Relaxed structures: Pm-3m KTaO3(100) on I41/a SrZnF4(001)

2 cells of KTaO3(100) on 1 of SrZnF4(001), with [01-1] along [100]; the film is strained by −3.6% and −3.6% in the plane and +1.6% along its normal. The learned potential PET-MAD placed the film on the substrate, for up to three pairs of terminations. DFT then relaxed up to 6 Å on each side of the interface, with the rest of the substrate held and the rest of the film rigid, and the same atoms of each slab alone.

The interface (28 F, 10 K, 30 O, 7 Sr, 10 Ta and 7 Zn atoms), relaxed in r2SCAN+rVV10:
92
Lattice="5.4266 0 0 0 5.4266 0 0 0 56" pbc="T T F"
F 4.369 1.279 7.062
F 1.059 4.148 7.064
Zn 5.425 0 7.961
Sr 2.713 2.712 8.016
F 1.378 0.928 8.96
F 4.059 4.487 8.969
F 4.037 1.826 9.929
F 1.401 3.589 9.934
Zn 0 2.714 10.905
Sr 2.713 5.425 10.89
F 0.899 1.335 11.892
F 4.529 4.092 11.893
F 3.623 1.348 12.792
F 1.803 4.079 12.792
Sr 0 0 13.795
Zn 2.713 2.713 13.795
F 1.348 1.803 14.797
F 4.079 3.623 14.797
F 4.079 0.91 15.68
F 1.348 4.517 15.68
Zn 2.713 0 16.682
Sr 0 2.713 16.682
F 1.803 1.366 17.685
F 3.623 4.061 17.685
F 4.517 1.366 18.567
F 0.91 4.061 18.567
Zn 0 0 19.57
Sr 2.713 2.713 19.57
F 1.366 0.91 20.572
F 4.061 4.517 20.572
F 4.086 1.802 21.464
F 1.363 3.616 21.463
Sr 2.707 0 22.449
Zn 5.423 2.721 22.489
F 4.474 4.074 23.45
F 1.072 1.511 23.537
F 3.749 1.279 24.3
F 1.697 4.201 24.354
Zn 2.591 2.636 25.021
Sr 5.356 5.374 25.533
F 3.902 3.517 26.115
F 1.394 1.78 26.23
K 5.266 2.639 28.038
O 5.287 5.354 28.079
Ta 5.279 5.35 29.892
O 1.223 1.309 30.125
O 3.908 1.322 30.085
O 1.22 3.95 30.089
O 3.906 3.963 30.115
Ta 2.564 2.636 30.457
O 2.567 2.637 32.3
K 5.279 2.638 32.282
K 2.565 5.35 32.269
O 5.277 5.349 32.364
O 1.208 1.28 34.347
O 3.921 1.28 34.347
Ta 2.564 2.636 34.347
O 1.208 3.993 34.347
O 3.921 3.993 34.347
Ta 5.278 5.35 34.347
O 2.564 2.636 36.369
K 5.278 2.636 36.369
K 2.564 5.35 36.369
O 5.278 5.35 36.369
O 1.208 1.28 38.391
O 3.921 1.28 38.391
Ta 2.564 2.636 38.391
O 1.208 3.993 38.391
O 3.921 3.993 38.391
Ta 5.278 5.35 38.391
O 2.564 2.636 40.413
K 5.278 2.636 40.413
K 2.564 5.35 40.413
O 5.278 5.35 40.413
O 1.208 1.28 42.435
O 3.921 1.28 42.435
Ta 2.564 2.636 42.435
O 1.208 3.993 42.435
O 3.921 3.993 42.435
Ta 5.278 5.35 42.435
O 2.564 2.637 44.4
K 5.279 2.636 44.518
O 5.28 5.349 44.487
K 2.567 5.351 44.504
Ta 5.279 5.348 46.334
O 1.19 1.238 46.702
O 3.933 1.23 46.7
O 1.196 4.037 46.706
O 3.943 4.027 46.698
Ta 2.565 2.636 46.916
O 2.568 2.635 48.705
K 2.562 5.348 48.895

The strained slab of Pm-3m KTaO3(100) alone (10 K, 30 O and 10 Ta atoms), relaxed in r2SCAN+rVV10:
50
Lattice="5.4266 0 0 0 5.4266 0 0 0 34.56" pbc="T T F"
K 5.274 2.629 6.819
O 5.276 5.343 6.974
Ta 5.275 5.344 8.763
O 3.797 1.213 8.966
O 1.12 1.423 8.955
O 4.004 3.838 8.956
O 1.326 4.047 8.968
Ta 2.562 2.631 9.344
O 2.562 2.631 11.187
K 5.275 2.632 11.174
K 2.562 5.344 11.162
O 5.275 5.345 11.258
O 1.205 1.276 13.238
O 3.919 1.276 13.238
Ta 2.562 2.633 13.238
O 1.205 3.989 13.238
O 3.919 3.989 13.238
Ta 5.275 5.346 13.238
O 2.562 2.633 15.26
K 5.275 2.633 15.26
K 2.562 5.346 15.26
O 5.275 5.346 15.26
O 1.205 1.276 17.282
O 3.919 1.276 17.282
Ta 2.562 2.633 17.282
O 1.205 3.989 17.282
O 3.919 3.989 17.282
Ta 5.275 5.346 17.282
O 2.562 2.633 19.304
K 5.275 2.633 19.304
K 2.562 5.346 19.304
O 5.275 5.346 19.304
O 1.205 1.276 21.326
O 3.919 1.276 21.326
Ta 2.562 2.633 21.326
O 1.205 3.989 21.326
O 3.919 3.989 21.326
Ta 5.275 5.346 21.326
O 2.562 2.633 23.292
K 5.277 2.632 23.409
K 2.564 5.347 23.395
O 5.278 5.345 23.378
Ta 5.276 5.345 25.226
O 1.188 1.235 25.594
O 3.93 1.226 25.591
O 1.193 4.033 25.598
O 3.94 4.023 25.589
Ta 2.562 2.632 25.807
O 2.566 2.631 27.596
K 2.559 5.344 27.786
